Relaxed structures: I41/a CaWO4(001) on Pnma BaCO3(101)

2 cells of CaWO4(001) on 1 of BaCO3(101), with [100] along [010]; the film is strained by +4.4% and +1.9% in the plane and −2.1% along its normal. The learned potential PET-MAD placed the film on the substrate, for up to three pairs of terminations. DFT then relaxed up to 6 Å on each side of the interface, with the rest of the substrate held and the rest of the film rigid, and the same atoms of each slab alone.

The interface (16 Ba, 16 C, 14 Ca, 104 O and 14 W atoms), relaxed in r2SCAN+rVV10:
164
Lattice="5.3228 0 0 0 10.9029 0 0 0 53.76" pbc="T T F"
O 2.86 10.708 7.318
O 5.108 10.702 7.329
C 3.984 0.339 7.618
Ba 1.323 2.091 7.683
O 0.213 4.519 8.134
O 2.439 4.506 8.149
O 3.985 1.497 8.23
C 1.327 5.086 8.408
Ba 1.328 8.829 8.424
O 1.331 6.248 9.007
O 3.989 8.286 9.271
Ba 3.989 5.659 10.033
C 3.989 9.294 10.067
O 1.33 2.111 10.303
O 2.875 9.822 10.447
O 5.105 9.817 10.452
Ba 3.992 1.452 11.011
C 1.33 3.216 10.979
O 2.446 3.745 11.336
O 0.215 3.75 11.33
O 2.871 7.011 12.351
O 5.113 7.011 12.351
C 3.992 7.542 12.723
Ba 1.331 9.323 12.674
O 0.21 0.952 13.215
O 2.452 0.952 13.215
O 3.992 8.628 13.427
Ba 1.331 5.095 13.534
C 1.331 1.482 13.588
O 1.331 2.512 14.372
O 3.992 4.622 14.443
C 3.992 5.652 15.227
Ba 3.992 2.038 15.281
O 1.331 9.408 15.388
O 2.871 6.181 15.6
O 5.113 6.181 15.6
Ba 3.992 8.714 16.141
C 1.331 10.495 16.092
O 0.21 0.122 16.465
O 2.452 0.122 16.465
O 2.871 3.404 17.481
O 5.113 3.404 17.481
Ba 1.331 5.716 17.804
C 3.992 3.935 17.853
O 0.21 8.248 18.345
O 2.452 8.248 18.345
O 3.992 5.021 18.557
Ba 1.331 1.488 18.664
C 1.331 8.778 18.718
O 1.331 9.807 19.503
O 3.992 1.014 19.573
C 3.992 2.044 20.357
Ba 3.992 9.334 20.411
O 1.331 5.801 20.518
O 2.871 2.574 20.73
O 5.113 2.574 20.73
C 1.331 6.887 21.222
Ba 3.992 5.106 21.271
O 0.218 7.415 21.601
O 2.447 7.409 21.6
O 5.125 10.656 22.599
O 2.884 10.619 22.706
C 4.01 0.302 22.928
Ba 1.328 2.138 22.887
O 4.01 1.479 23.466
O 0.227 4.643 23.486
O 2.465 4.599 23.559
C 1.34 5.13 23.914
Ba 1.341 8.677 23.894
O 4.073 8.202 24.574
O 1.337 6.127 24.731
O 1.218 2.144 25.557
Ba 3.997 5.686 25.694
C 4.075 8.733 25.765
Ba 3.94 1.218 26.067
O 4.933 9.651 26.052
C 1.266 2.987 26.548
O 3.229 8.306 26.627
O 0.216 3.675 26.843
O 2.372 3.079 27.202
O 0.187 6.958 27.832
O 2.699 5.568 28.021
O 2.502 10.819 27.969
O 0.063 1.371 28.195
Ca 3.932 8.865 28.842
W 1.341 6.215 28.943
Ca 3.953 3.509 28.975
W 1.356 0.619 29.126
O 0.483 4.858 29.802
O 2.103 7.564 29.884
O 0.431 10.174 29.908
O 2.172 1.986 30.013
O 3.111 4.909 30.714
O 4.743 7.44 30.655
O 3.045 10.407 30.651
O 4.763 2.047 30.76
W 3.867 0.775 31.654
Ca 1.247 3.476 31.663
W 3.916 6.204 31.658
Ca 1.251 8.879 31.676
O 5.185 5.424 32.644
O 5.114 10.869 32.642
O 2.632 1.534 32.696
O 2.65 6.985 32.651
O 5.167 2.719 33.46
O 2.619 4.231 33.462
O 5.167 8.171 33.46
O 2.619 9.682 33.462
Ca 1.233 0.747 34.449
Ca 1.233 6.198 34.449
W 3.894 3.475 34.467
W 3.894 8.926 34.467
O 3.081 2.197 35.435
O 4.719 4.74 35.443
O 3.081 7.649 35.435
O 4.719 10.192 35.443
O 0.419 2.198 36.207
O 2.058 4.739 36.201
O 0.419 7.649 36.207
O 2.058 10.19 36.201
Ca 3.896 0.747 37.193
W 1.232 3.475 37.176
Ca 3.896 6.198 37.193
W 1.232 8.926 37.176
O 2.502 2.716 38.183
O 5.281 4.233 38.181
O 2.502 8.168 38.183
O 5.281 9.685 38.181
O 5.281 1.505 38.975
O 2.505 5.445 38.972
O 5.281 6.957 38.975
O 2.505 10.897 38.972
W 1.233 0.749 39.979
Ca 3.895 3.473 39.962
W 1.233 6.201 39.979
Ca 3.895 8.924 39.962
O 0.419 4.923 40.947
O 0.419 10.375 40.947
O 2.058 2.015 40.955
O 2.058 7.466 40.955
O 4.712 2.025 41.747
O 3.086 4.92 41.747
O 4.712 7.477 41.747
O 3.086 10.371 41.747
W 3.894 0.749 42.704
W 3.894 6.201 42.704
Ca 1.232 3.473 42.763
Ca 1.232 8.924 42.763
O 2.641 1.596 43.67
O 5.149 5.356 43.667
O 2.641 7.047 43.67
O 5.149 10.807 43.667
O 5.21 2.565 44.562
O 2.581 4.387 44.553
O 5.21 8.016 44.562
O 2.581 9.838 44.553
Ca 1.234 0.749 45.38
W 3.891 3.474 45.446
Ca 1.234 6.2 45.38
W 3.891 8.925 45.446
O 3.005 2.302 46.419
O 4.77 4.65 46.418
O 3.005 7.754 46.419
O 4.77 10.101 46.418

The strained slab of I41/a CaWO4(001) alone (14 Ca, 56 O and 14 W atoms), relaxed in r2SCAN+rVV10:
84
Lattice="5.3228 0 0 0 10.9029 0 0 0 32" pbc="T T F"
O 0.098 1.642 6.795
O 2.358 5.301 6.794
O 0.1 7.09 6.795
O 2.355 10.756 6.793
W 1.227 0.747 7.799
Ca 3.892 3.468 7.832
W 1.23 6.196 7.799
Ca 3.892 8.92 7.833
O 2.174 2.054 8.676
O 0.286 4.887 8.678
O 2.175 7.504 8.676
O 0.285 10.339 8.677
O 4.773 2.027 9.511
O 3.01 4.91 9.51
O 4.774 7.479 9.511
O 3.01 10.361 9.511
W 3.892 0.743 10.428
W 3.892 6.195 10.428
Ca 1.23 3.469 10.452
Ca 1.23 8.92 10.452
O 2.651 1.526 11.441
O 5.129 5.411 11.444
O 2.65 6.978 11.44
O 5.129 10.862 11.445
O 5.164 2.713 12.255
O 2.617 4.224 12.257
O 5.164 8.164 12.255
O 2.617 9.676 12.257
Ca 1.231 0.74 13.244
Ca 1.231 6.192 13.244
W 3.892 3.468 13.261
W 3.892 8.92 13.261
O 3.078 2.191 14.229
O 4.717 4.734 14.237
O 3.078 7.642 14.229
O 4.717 10.185 14.237
O 0.416 2.192 15.001
O 2.056 4.732 14.995
O 0.416 7.643 15.001
O 2.056 10.184 14.995
Ca 3.893 0.74 15.987
W 1.229 3.468 15.971
Ca 3.893 6.191 15.987
W 1.229 8.919 15.971
O 2.5 2.71 16.978
O 5.279 4.227 16.975
O 2.5 8.161 16.978
O 5.279 9.678 16.975
O 5.278 1.498 17.769
O 2.503 5.439 17.767
O 5.278 6.95 17.769
O 2.503 10.89 17.767
W 1.23 0.743 18.773
Ca 3.892 3.466 18.756
W 1.23 6.194 18.773
Ca 3.892 8.918 18.756
O 2.055 2.008 19.749
O 0.417 4.917 19.742
O 2.055 7.46 19.749
O 0.417 10.368 19.742
O 4.71 2.019 20.542
O 3.083 4.913 20.541
O 4.71 7.47 20.542
O 3.083 10.365 20.541
W 3.891 0.743 21.499
W 3.891 6.194 21.499
Ca 1.23 3.466 21.557
Ca 1.23 8.917 21.557
O 2.638 1.589 22.464
O 5.147 5.349 22.461
O 2.638 7.041 22.464
O 5.147 10.801 22.461
O 2.578 4.38 23.348
O 2.578 9.832 23.348
O 5.207 2.558 23.357
O 5.207 8.009 23.357
Ca 1.232 0.742 24.175
W 3.889 3.467 24.24
Ca 1.232 6.193 24.175
W 3.889 8.919 24.24
O 3.003 2.296 25.214
O 4.767 4.643 25.213
O 3.003 7.747 25.214
O 4.767 10.094 25.213
